Relaxed structures from a DFT study of these cases:
- an O vacancy with added 2 H near the interface of SiO2 on the polar faces of 4H-SiC
- an O vacancy near the interface of SiO2 on the polar faces of 4H-SiC

They can include metastable forms and reference structures, such as a clean host or a free molecule. Learned potentials proposed many of the starting structures, and made any amorphous part.

A periodic cell (C91H10O62Si120, charge +2), relaxed in r2SCAN:
283
Lattice="11.0972 0 0 -0.4268 11.089 0 -0.8096 0.6209 25.9901" pbc="T T T"
C 4.049 4.635 0.503
C 3.161 7.628 0.625
C 7.952 1.042 0.746
C 4.927 1.635 0.655
C 0.964 5.303 0.734
C 6.147 6.863 0.703
C 8.261 9.036 0.693
C 10.841 0.119 0.763
C 1.878 2.385 0.768
C 10.004 3.054 0.79
C 7.025 3.893 0.785
C 9.177 6.072 0.818
C 0.174 8.293 0.808
C 5.299 9.819 0.785
C 2.31 10.563 0.761
Si 3.618 2.901 1.236
Si 2.746 5.855 1.171
Si 5.729 5.131 1.294
Si 7.844 7.326 1.347
Si 4.87 8.087 1.333
Si 1.888 8.821 1.342
Si 7.026 10.325 1.278
Si 1.451 0.664 1.38
Si 6.589 2.179 1.355
Si 0.597 3.581 1.389
Si 8.73 4.322 1.394
Si -0.233 6.589 1.439
Si 9.972 9.505 1.372
Si 4.027 11.044 1.364
Si 9.625 1.369 1.501
C 2.746 5.847 3.138
C 6.59 2.157 3.249
C 3.615 2.903 3.173
C 5.723 5.115 3.205
C 7.87 7.323 3.24
C 4.873 8.075 3.226
C 1.9 8.808 3.238
C 7.029 10.316 3.206
C 4.031 11.039 3.249
C 1.462 0.673 3.267
C 9.596 1.394 3.342
C 0.611 3.614 3.275
C 8.73 4.361 3.276
C -0.228 6.575 3.299
C 9.991 9.526 3.264
Si 5.306 3.392 3.849
Si 2.333 4.129 3.827
Si 4.446 6.343 3.83
Si 6.588 8.574 3.842
Si 6.166 0.436 3.868
Si 3.18 1.182 3.856
Si 0.204 1.9 3.927
Si 8.294 2.639 3.901
Si 10.439 4.848 3.901
Si 7.433 5.599 3.861
Si 1.49 7.076 3.856
Si 9.575 7.809 3.891
Si 3.602 9.311 3.866
Si 0.613 10.03 3.877
Si 8.722 10.758 3.906
C 4.455 6.345 5.749
C 6.169 0.43 5.774
C 3.182 1.177 5.767
C 0.197 1.902 5.812
C 8.295 2.641 5.796
C 5.312 3.388 5.762
C 2.335 4.128 5.753
C 10.436 4.854 5.794
C 7.441 5.602 5.769
C 1.485 7.078 5.765
C 9.581 7.814 5.784
C 6.592 8.57 5.756
C 3.606 9.31 5.77
C 0.619 10.034 5.78
C 8.723 10.767 5.799
Si 1.482 0.671 6.401
Si 9.578 1.409 6.407
Si 6.584 2.153 6.399
Si 3.611 2.896 6.387
Si 0.63 3.631 6.398
Si 8.723 4.369 6.395
Si 5.733 5.112 6.381
Si 2.759 5.849 6.383
Si -0.227 6.584 6.386
Si 7.868 7.331 6.382
Si 4.883 8.074 6.374
Si 1.904 8.805 6.39
Si 10.009 9.539 6.399
Si 7.013 10.287 6.401
Si 4.035 11.034 6.393
C 1.486 0.673 8.3
C 9.58 1.413 8.305
C 6.586 2.151 8.31
C 3.616 2.889 8.296
C 0.63 3.63 8.3
C 8.727 4.368 8.295
C 5.738 5.111 8.29
C 2.757 5.85 8.288
C -0.229 6.586 8.284
C 7.871 7.335 8.282
C 4.885 8.078 8.279
C 1.905 8.807 8.294
C 10.013 9.545 8.293
C 7.012 10.294 8.302
C 4.038 11.033 8.305
Si 7.872 0.926 8.932
Si 1.915 2.401 8.917
Si 10.016 3.137 8.912
Si 7.019 3.874 8.912
Si 4.027 4.613 8.913
Si 1.053 5.357 8.911
Si 9.154 6.099 8.89
Si 6.158 6.847 8.896
Si 3.188 7.576 8.914
Si 0.197 8.309 8.905
Si 8.297 9.067 8.905
Si 5.308 9.798 8.93
Si 2.34 10.531 8.924
Si -0.653 11.273 8.906
Si 4.886 1.661 8.953
C 1.926 2.402 10.826
C 10.021 3.133 10.835
C 7.023 3.87 10.83
C 4.024 4.614 10.82
C 1.051 5.351 10.823
C 9.147 6.095 10.795
C 6.155 6.853 10.792
C 3.19 7.58 10.828
C 0.195 8.301 10.808
C 8.296 9.081 10.803
C 2.346 10.534 10.832
C -0.645 11.275 10.803
C 7.879 0.933 10.855
C 4.891 1.661 10.912
C 5.309 9.803 10.854
Si 1.491 0.678 11.414
Si 9.604 1.398 11.438
Si 0.645 3.619 11.426
Si 8.735 4.37 11.385
Si 5.732 5.123 11.382
Si 2.757 5.858 11.441
Si -0.244 6.571 11.407
Si 7.863 7.352 11.373
Si 1.902 8.809 11.424
Si 10.019 9.549 11.394
Si 6.609 2.154 11.499
Si 3.608 2.912 11.501
Si 4.891 8.081 11.467
Si 7.01 10.302 11.465
Si 4.037 11.011 11.523
C 5.714 5.136 13.235
C 7.865 7.383 13.233
C 1.497 0.681 13.288
C 0.646 3.596 13.334
C 8.647 4.438 13.319
C 2.748 5.88 13.35
C -0.27 6.544 13.331
C 1.88 8.813 13.304
C 10.028 9.543 13.272
C 9.627 1.385 13.376
C 4.897 8.089 13.418
C 7.008 10.32 13.38
C 6.62 2.17 13.489
C 3.609 2.933 13.49
C 4.025 10.998 13.508
Si 7.364 5.717 13.835
Si 9.576 7.816 13.848
Si 8.385 2.641 13.907
Si 10.453 4.794 13.85
Si 4.476 6.345 13.909
Si 1.43 7.105 13.913
Si 0.622 10.047 13.892
Si 8.747 10.74 13.93
Si 3.164 1.171 13.984
Si 0.243 1.873 13.977
Si 5.358 3.469 13.984
Si 2.28 4.205 14.028
Si 6.633 8.583 13.973
Si 6.168 0.429 14.15
Si 3.539 9.225 14.066
C 9.207 3.957 14.927
H 7.334 5.789 15.31
H 1.261 7.178 15.356
O 4.675 6.207 15.537
O 9.511 7.918 15.478
O 0.669 10.223 15.543
O 0.422 1.682 15.641
O 5.55 3.705 15.607
O 1.939 4.474 15.632
O 6.978 8.587 15.605
O 8.746 10.516 15.568
O 2.943 1.081 15.665
H 8.653 4.499 15.686
O 3.305 8.95 15.684
Si 8.488 9.001 16.14
Si 1.467 0.55 16.25
Si 5.15 5.002 16.512
Si 6.242 0.601 16.724
H 3.985 1.391 16.725
H 10.344 1.806 17.023
Si 2.345 5.111 17.084
O 2.34 6.724 17.099
Si 3.017 8.201 17.12
O 7.367 1.664 17.173
O 4.777 1.441 17.374
O 3.842 4.563 17.362
O 6.216 5.417 17.638
O 5.877 10.314 17.582
O 8.781 8.965 17.697
O 9.928 1.481 17.833
O 4.476 8.044 17.782
O 1.207 11.512 17.838
O 2.054 9.101 18.055
Si 8.516 2.097 18.273
O 8.613 3.729 18.319
O 1.466 4.511 18.295
Si 5.535 8.998 18.522
O 8.915 6.43 18.594
Si 4.571 2.193 18.948
Si 8.393 7.941 18.893
O 6.778 8.062 18.93
Si 1.443 10.307 18.949
O 5.597 3.386 19.106
O 3.04 2.59 19.171
Si 5.897 4.987 19.206
Si 8.7 4.999 19.347
Si 1.891 3.654 19.622
O 0.033 9.998 19.642
O 8.109 1.43 19.683
H 4.799 5.732 19.809
O 5.072 1.035 19.904
O 4.869 9.513 19.884
O 7.25 5.138 20.07
O 2.511 10.677 20.123
O 0.584 2.873 20.16
O 9.052 8.49 20.243
O 9.848 4.744 20.438
Si 4.086 10.746 20.544
O 2.431 4.611 20.833
Si 10.051 9.637 20.801
Si 8.626 1.137 21.197
Si -0.498 3.523 21.207
O 9.158 10.917 21.226
O 9.524 2.415 21.639
O 1.048 6.675 21.727
O 7.313 0.973 22.141
Si 1.639 5.217 22.14
O -0.255 8.999 22.057
O 4.51 10.782 22.089
O 0.385 4.186 22.408
Si 0.198 7.614 22.746
Si 5.612 11.546 23.027
O 9.975 6.768 23.194
O 2.514 5.454 23.479
O 5.205 1.555 23.832
O 1.158 7.906 24.021
O 8.822 4.463 24.105
O 4.131 3.698 24.233
O 6.146 10.619 24.217
O 9.749 2.039 24.303
O 5.054 5.998 24.303
O 3.937 8.203 24.267
O 6.678 8.232 24.29
O 2.374 10.124 24.33
O 8.694 10.389 24.328
O -0.011 11.247 24.333
O 2.613 1.594 24.374
Si 9.588 5.874 24.48
Si 3.664 5.168 24.6
Si 4.071 2.203 24.761
Si 5.311 7.514 24.823
Si 2.438 8.568 24.762
Si 7.303 9.673 24.82
Si 1.489 11.327 24.906
Si 9.621 11.637 24.885
Si 8.788 3.124 25.05
O 7.439 2.132 25.334
O -0.093 5.664 25.293
O 8.557 6.772 25.36
H 0.986 3.02 25.662
H 6.248 4.5 25.679
H -0.655 8.864 25.702
H 4.462 10.452 25.681

A periodic cell (C91H10O62Si120, charge +2), relaxed in r2SCAN:
283
Lattice="11.0972 0 0 -0.4268 11.089 0 -0.8096 0.6209 25.9901" pbc="T T T"
C 4.059 4.632 0.499
C 4.933 1.631 0.646
C 3.17 7.627 0.624
C 7.957 1.041 0.737
C 0.971 5.301 0.726
C 6.156 6.862 0.698
C 8.274 9.031 0.694
C 10.848 0.117 0.753
C 1.885 2.383 0.759
C 10.011 3.051 0.777
C 7.032 3.891 0.777
C 9.183 6.069 0.814
C 0.183 8.291 0.8
C 5.304 9.817 0.781
C 2.316 10.562 0.753
Si 3.625 2.897 1.231
Si 2.753 5.854 1.165
Si 6.595 2.177 1.348
Si 5.737 5.13 1.291
Si 7.852 7.323 1.348
Si 4.877 8.086 1.33
Si 1.895 8.82 1.339
Si 7.032 10.323 1.27
Si 1.458 0.663 1.375
Si 0.604 3.579 1.38
Si 8.736 4.319 1.387
Si -0.226 6.587 1.432
Si 9.982 9.504 1.37
Si 4.032 11.042 1.36
Si 9.631 1.367 1.491
C 2.752 5.846 3.126
C 6.595 2.154 3.24
C 3.621 2.901 3.164
C 5.729 5.114 3.197
C 7.876 7.323 3.235
C 4.879 8.075 3.219
C 1.906 8.809 3.233
C 7.034 10.315 3.194
C 4.035 11.038 3.243
C 1.468 0.671 3.26
C 9.602 1.392 3.331
C 0.618 3.612 3.263
C 8.736 4.359 3.265
C -0.221 6.575 3.29
C 10 9.526 3.257
Si 5.31 3.39 3.842
Si 2.342 4.129 3.818
Si 4.45 6.345 3.822
Si 1.498 7.076 3.848
Si 6.592 8.575 3.835
Si 6.171 0.433 3.86
Si 3.185 1.182 3.854
Si 0.211 1.899 3.919
Si 8.299 2.636 3.89
Si 10.446 4.848 3.89
Si 7.439 5.598 3.852
Si 9.583 7.809 3.885
Si 3.607 9.31 3.864
Si 0.619 10.03 3.877
Si 8.727 10.755 3.896
C 2.346 4.131 5.739
C 4.457 6.35 5.736
C 6.592 8.572 5.744
C 6.172 0.424 5.762
C 3.186 1.179 5.767
C 0.202 1.902 5.802
C 8.299 2.638 5.779
C 5.316 3.387 5.752
C 10.445 4.856 5.777
C 7.445 5.603 5.754
C 1.496 7.08 5.754
C 9.586 7.814 5.776
C 3.61 9.311 5.767
C 0.623 10.036 5.781
C 8.726 10.762 5.786
Si 1.484 0.675 6.405
Si 9.581 1.402 6.389
Si 6.588 2.145 6.381
Si 3.616 2.899 6.387
Si 0.642 3.634 6.381
Si 8.729 4.368 6.375
Si 5.733 5.117 6.363
Si 2.766 5.85 6.38
Si -0.214 6.586 6.371
Si 7.867 7.335 6.364
Si 4.887 8.075 6.372
Si 1.91 8.806 6.39
Si 10.012 9.539 6.4
Si 7.017 10.285 6.397
Si 4.039 11.034 6.392
C 1.485 0.68 8.308
C 9.58 1.401 8.274
C 6.585 2.137 8.279
C 3.619 2.895 8.3
C 0.648 3.637 8.27
C 8.733 4.368 8.267
C 5.732 5.12 8.26
C 2.764 5.852 8.29
C -0.21 6.593 8.259
C 7.866 7.345 8.254
C 4.891 8.076 8.282
C 1.911 8.81 8.294
C 10.013 9.547 8.299
C 7.017 10.292 8.305
C 4.039 11.033 8.304
Si 9.165 6.125 8.833
Si 7.877 0.93 8.925
Si 4.888 1.663 8.949
Si 1.915 2.412 8.93
Si 10.043 3.118 8.856
Si 6.996 3.867 8.851
Si 4.038 4.619 8.922
Si 1.057 5.357 8.909
Si 6.168 6.841 8.892
Si 3.191 7.577 8.916
Si 0.202 8.313 8.905
Si 8.298 9.06 8.912
Si 5.312 9.799 8.929
Si 2.339 10.536 8.927
Si -0.659 11.278 8.914
C 10.054 3.109 10.728
C 6.988 3.855 10.719
C 9.165 6.132 10.695
C 4.043 4.622 10.844
C 1.056 5.355 10.829
C 6.17 6.841 10.806
C 3.194 7.581 10.836
C 0.199 8.311 10.809
C 8.294 9.065 10.832
C 2.34 10.541 10.836
C -0.66 11.289 10.82
C 7.882 0.938 10.861
C 4.888 1.664 10.905
C 1.916 2.423 10.851
C 5.314 9.802 10.857
Si 8.736 4.366 11.117
Si 1.48 0.692 11.424
Si 5.773 5.102 11.402
Si -0.249 6.573 11.395
Si 7.886 7.312 11.388
Si 1.903 8.815 11.429
Si 10.021 9.559 11.404
Si 9.597 1.441 11.458
Si 6.608 2.172 11.483
Si 3.607 2.918 11.516
Si 0.609 3.635 11.459
Si 2.765 5.856 11.457
Si 4.9 8.073 11.454
Si 7.016 10.305 11.463
Si 4.035 11.018 11.512
C 8.742 4.355 12.848
C 1.482 0.695 13.293
C 5.821 5.096 13.301
C -0.276 6.545 13.304
C 7.91 7.286 13.322
C 1.884 8.812 13.317
C 10.024 9.573 13.291
C 0.569 3.64 13.422
C 2.784 5.874 13.373
C 4.918 8.072 13.422
C 7.02 10.302 13.413
C 9.592 1.467 13.458
C 6.629 2.193 13.473
C 3.593 2.941 13.509
C 4.028 11.002 13.486
Si 7.642 5.445 13.825
Si 9.619 7.824 13.837
Si 8.379 2.897 13.906
Si 10.21 4.809 13.863
Si 4.545 6.312 13.92
Si 1.425 7.086 13.907
Si 6.66 8.529 13.886
Si 0.629 10.063 13.906
Si 8.754 10.798 13.942
Si 3.153 1.172 13.997
Si 0.233 1.895 14.01
Si 5.353 3.442 14.003
Si 6.159 0.463 14.104
Si 2.245 4.211 14.054
Si 3.55 9.231 14.054
C 8.741 4.435 15.177
H 1.251 7.169 15.351
O 9.573 7.924 15.49
O 2.951 1.039 15.635
O 4.789 6.213 15.556
O 0.66 10.222 15.562
O 8.756 10.54 15.6
O 0.42 1.675 15.683
O 5.578 3.657 15.668
O 1.972 4.485 15.668
O 7.036 8.565 15.677
O 3.376 8.97 15.69
Si 8.681 9.044 16.189
H 6.41 9.135 16.198
Si 1.518 0.557 16.253
H 8.746 4.504 16.262
Si 5.171 4.989 16.54
Si 6.022 0.615 16.735
H 6.987 2.675 16.746
H 10.342 1.697 16.985
O 7.32 1.833 17.138
Si 2.362 5.142 17.099
O 2.39 6.758 17.088
Si 3.041 8.236 17.121
O 3.864 4.619 17.403
O 6.01 10.249 17.421
O 4.851 1.299 17.627
O 6.264 5.388 17.656
O 9.867 1.4 17.782
O 4.501 8.111 17.821
O 8.856 8.972 17.75
O 1.187 11.511 17.855
O 2.07 9.116 18.058
O 1.467 4.587 18.32
Si 8.576 2.112 18.354
O 8.663 3.719 18.439
Si 5.565 9.061 18.547
O 8.905 6.439 18.647
Si 8.417 7.956 18.947
O 6.804 8.122 18.947
Si 4.55 2.172 19.003
Si 1.453 10.318 18.954
O 3.015 2.629 19.138
O 5.594 3.382 19.105
Si 5.884 4.973 19.223
Si 8.694 5.031 19.44
Si 1.884 3.68 19.617
O 8.076 1.346 19.666
O 0.044 9.985 19.652
H 4.793 5.75 19.797
O 4.959 9.76 19.821
O 0.544 2.921 20.133
O 7.226 5.144 20.112
O 4.924 1.228 20.237
O 2.511 10.65 20.152
O 9.063 8.496 20.298
O 9.835 4.802 20.533
Si 4.058 10.823 20.634
Si 10.084 9.64 20.833
O 2.429 4.6 20.855
Si 8.613 1.108 21.211
Si -0.506 3.536 21.23
O 9.187 10.925 21.238
O 9.482 2.426 21.584
O 1.043 6.653 21.742
O 7.303 0.923 22.139
O -0.221 9.001 22.08
Si 1.643 5.2 22.163
O 4.524 10.661 22.161
O 0.395 4.155 22.436
Si 0.209 7.603 22.765
Si 5.607 11.508 23.053
O 9.971 6.773 23.195
O 2.518 5.444 23.494
O 5.195 1.544 23.807
O 1.171 7.889 24.033
O 8.827 4.458 24.09
O 4.151 3.696 24.23
O 9.736 2.028 24.279
O 5.061 6 24.295
O 3.946 8.206 24.264
O 6.681 8.239 24.276
O 2.369 10.119 24.32
O 8.709 10.375 24.32
O 6.167 10.638 24.268
O -0.005 11.255 24.32
O 2.617 1.593 24.365
Si 9.585 5.871 24.478
Si 3.679 5.163 24.605
Si 4.076 2.2 24.753
Si 5.319 7.516 24.82
Si 2.448 8.567 24.766
Si 7.321 9.664 24.831
Si 1.493 11.327 24.901
Si 9.625 11.633 24.877
Si 8.788 3.12 25.04
O 7.435 2.138 25.324
O -0.094 5.664 25.284
O 8.548 6.765 25.353
H 0.994 3.016 25.653
H 6.253 4.498 25.672
H -0.646 8.865 25.695
H 4.462 10.449 25.678

A periodic cell (C91H10O62Si120, charge +2), relaxed in r2SCAN:
283
Lattice="11.0972 0 0 -0.4268 11.089 0 -0.8096 0.6209 25.9901" pbc="T T T"
C 4.061 4.635 0.501
C 3.172 7.629 0.621
C 7.961 1.042 0.738
C 4.934 1.636 0.651
C 0.974 5.303 0.727
C 6.158 6.864 0.697
C 8.273 9.036 0.687
C 10.851 0.12 0.753
C 1.888 2.385 0.76
C 10.014 3.054 0.779
C 7.035 3.893 0.777
C 9.185 6.072 0.812
C 0.184 8.293 0.799
C 5.307 9.82 0.779
C 2.319 10.563 0.753
Si 3.626 2.9 1.236
Si 2.756 5.856 1.168
Si 6.598 2.179 1.349
Si 5.74 5.132 1.293
Si 7.854 7.327 1.345
Si 4.879 8.089 1.329
Si 1.897 8.822 1.339
Si 7.034 10.325 1.272
Si 1.461 0.665 1.376
Si 0.607 3.582 1.383
Si 8.739 4.322 1.388
Si -0.223 6.59 1.433
Si 9.983 9.506 1.368
Si 4.035 11.044 1.361
Si 9.634 1.369 1.494
C 2.755 5.848 3.128
C 6.598 2.156 3.24
C 3.624 2.903 3.167
C 5.732 5.116 3.197
C 7.879 7.326 3.233
C 4.881 8.077 3.218
C 1.909 8.81 3.232
C 7.037 10.316 3.195
C 4.038 11.04 3.244
C 1.472 0.673 3.261
C 9.605 1.394 3.332
C 0.622 3.614 3.265
C 8.739 4.361 3.265
C -0.218 6.577 3.29
C 10.002 9.528 3.256
Si 5.314 3.392 3.844
Si 2.345 4.131 3.821
Si 4.453 6.347 3.823
Si 6.595 8.576 3.836
Si 6.174 0.434 3.862
Si 3.188 1.183 3.856
Si 0.214 1.9 3.921
Si 8.303 2.638 3.891
Si 10.449 4.85 3.892
Si 7.442 5.601 3.853
Si 1.501 7.078 3.85
Si 9.585 7.811 3.885
Si 3.61 9.312 3.865
Si 0.622 10.031 3.878
Si 8.73 10.757 3.898
C 2.349 4.132 5.741
C 4.461 6.351 5.736
C 6.596 8.573 5.744
C 6.175 0.425 5.763
C 3.19 1.18 5.768
C 0.207 1.903 5.803
C 8.303 2.639 5.78
C 5.319 3.388 5.753
C 10.448 4.857 5.778
C 7.448 5.604 5.753
C 1.499 7.082 5.754
C 9.59 7.816 5.776
C 3.613 9.312 5.768
C 0.626 10.037 5.781
C 8.729 10.762 5.787
Si 1.488 0.675 6.407
Si 9.585 1.402 6.391
Si 6.592 2.145 6.382
Si 3.62 2.9 6.389
Si 0.646 3.636 6.383
Si 8.733 4.369 6.377
Si 5.737 5.119 6.364
Si 2.769 5.852 6.382
Si -0.211 6.587 6.372
Si 7.871 7.337 6.366
Si 4.891 8.076 6.374
Si 1.913 8.807 6.392
Si 10.015 9.54 6.402
Si 7.021 10.286 6.399
Si 4.043 11.034 6.394
C 1.489 0.68 8.31
C 9.585 1.401 8.276
C 6.59 2.137 8.279
C 3.623 2.896 8.302
C 0.653 3.637 8.272
C 8.737 4.368 8.266
C 5.736 5.122 8.261
C 2.768 5.853 8.291
C -0.206 6.594 8.258
C 7.87 7.345 8.254
C 4.895 8.077 8.282
C 1.915 8.811 8.296
C 10.018 9.548 8.299
C 7.021 10.292 8.305
C 4.044 11.033 8.306
Si 9.169 6.126 8.835
Si 7.882 0.928 8.926
Si 4.893 1.663 8.949
Si 1.92 2.413 8.931
Si 10.047 3.118 8.857
Si 7 3.867 8.852
Si 4.043 4.62 8.922
Si 1.06 5.359 8.91
Si 6.172 6.843 8.896
Si 3.196 7.578 8.92
Si 0.205 8.313 8.907
Si 8.303 9.06 8.915
Si 5.317 9.797 8.933
Si 2.343 10.536 8.929
Si -0.653 11.278 8.918
C 10.059 3.108 10.729
C 6.993 3.855 10.72
C 9.168 6.133 10.693
C 4.048 4.623 10.846
C 1.058 5.356 10.829
C 6.174 6.842 10.807
C 3.201 7.582 10.837
C 0.202 8.311 10.809
C 8.301 9.063 10.829
C 2.345 10.542 10.841
C -0.651 11.289 10.827
C 7.887 0.934 10.859
C 4.893 1.664 10.908
C 1.921 2.423 10.856
C 5.318 9.801 10.86
Si 8.742 4.368 11.117
Si 1.489 0.692 11.429
Si 5.78 5.105 11.403
Si -0.249 6.575 11.4
Si 7.89 7.313 11.401
Si 1.906 8.811 11.429
Si 10.024 9.557 11.41
Si 9.6 1.439 11.46
Si 6.618 2.17 11.478
Si 3.614 2.919 11.511
Si 0.612 3.638 11.456
Si 2.767 5.858 11.455
Si 4.908 8.072 11.472
Si 7.024 10.296 11.469
Si 4.041 11.016 11.51
C 8.747 4.354 12.848
C 1.496 0.696 13.316
C 5.827 5.097 13.302
C -0.275 6.548 13.311
C 7.912 7.285 13.31
C 1.888 8.811 13.314
C 10.028 9.574 13.292
C 0.573 3.641 13.42
C 2.785 5.873 13.369
C 4.925 8.071 13.429
C 7.028 10.29 13.393
C 9.596 1.464 13.458
C 6.638 2.187 13.475
C 3.602 2.943 13.516
C 4.034 11.001 13.505
Si 7.652 5.459 13.821
Si 8.389 2.899 13.904
Si 10.212 4.814 13.864
Si 4.547 6.317 13.915
Si 1.425 7.085 13.906
Si 9.61 7.825 13.862
Si 0.628 10.052 13.9
Si 3.169 1.18 13.982
Si 0.229 1.9 13.999
Si 5.37 3.444 13.995
Si 2.245 4.217 14.047
Si 6.672 8.523 13.993
Si 8.749 10.789 13.956
Si 6.194 0.436 14.065
Si 3.557 9.215 14.054
C 8.746 4.434 15.176
H 1.264 7.165 15.352
O 9.563 7.956 15.498
O 4.753 6.191 15.554
O 7 8.569 15.636
O 0.684 10.222 15.56
O 8.728 10.537 15.6
O 2.956 1.086 15.694
O 0.418 1.683 15.683
O 5.587 3.647 15.669
O 1.974 4.475 15.667
O 3.332 8.987 15.686
Si 8.512 9.007 16.149
Si 1.463 0.548 16.263
H 8.754 4.505 16.261
Si 5.168 4.983 16.531
H 3.889 1.344 16.648
Si 6.123 0.545 16.692
H 6.934 2.67 16.753
H 10.29 1.708 16.932
Si 2.366 5.135 17.094
O 2.391 6.747 17.105
Si 3.045 8.229 17.11
O 7.245 1.841 17.195
O 4.718 1.399 17.362
O 3.862 4.58 17.396
O 9.831 1.399 17.734
O 6.257 5.368 17.654
O 8.791 8.963 17.717
O 5.962 10.38 17.664
O 4.518 8.099 17.759
O 1.202 11.514 17.856
O 2.085 9.114 18.065
O 1.478 4.559 18.315
Si 8.57 2.116 18.359
O 8.665 3.719 18.43
O 8.897 6.428 18.649
Si 5.558 9.018 18.554
Si 4.529 2.17 18.939
Si 8.401 7.955 18.916
O 6.787 8.076 18.97
Si 1.444 10.303 18.956
O 5.589 3.345 19.076
O 3.009 2.591 19.168
Si 5.883 4.951 19.214
Si 8.691 5.027 19.44
Si 1.876 3.675 19.626
O 0.029 9.989 19.639
O 8.102 1.359 19.679
H 4.777 5.695 19.8
O 5.042 1.028 19.906
O 4.857 9.518 19.899
O 0.542 2.915 20.138
O 7.217 5.101 20.11
O 2.492 10.672 20.151
O 9.057 8.492 20.271
O 9.829 4.791 20.536
Si 4.066 10.742 20.567
Si 10.07 9.628 20.819
O 2.436 4.591 20.855
Si 8.627 1.11 21.222
Si -0.504 3.536 21.24
O 9.181 10.914 21.245
O 9.501 2.419 21.607
O 1.048 6.651 21.732
O 7.305 0.958 22.137
O -0.224 8.992 22.061
O 4.503 10.782 22.104
Si 1.65 5.204 22.164
O 0.404 4.157 22.437
Si 0.212 7.602 22.755
Si 5.607 11.54 23.043
O 9.978 6.768 23.191
O 2.524 5.455 23.492
O 5.213 1.561 23.833
O 1.176 7.894 24.021
O 8.835 4.458 24.089
O 4.139 3.698 24.227
O 6.153 10.616 24.222
O 9.752 2.035 24.283
O 5.064 5.999 24.297
O 3.95 8.207 24.26
O 6.688 8.233 24.279
O 2.376 10.12 24.319
O 8.7 10.39 24.315
O -0.003 11.249 24.321
O 2.623 1.59 24.364
Si 9.592 5.872 24.478
Si 3.679 5.168 24.61
Si 4.075 2.207 24.764
Si 5.322 7.515 24.821
Si 2.451 8.568 24.762
Si 7.315 9.669 24.82
Si 1.496 11.325 24.901
Si 9.629 11.636 24.879
Si 8.797 3.122 25.043
O 7.449 2.131 25.324
O -0.087 5.667 25.284
O 8.555 6.765 25.352
H 0.998 3.019 25.655
H 6.257 4.501 25.672
H -0.644 8.866 25.693
H 4.466 10.453 25.675
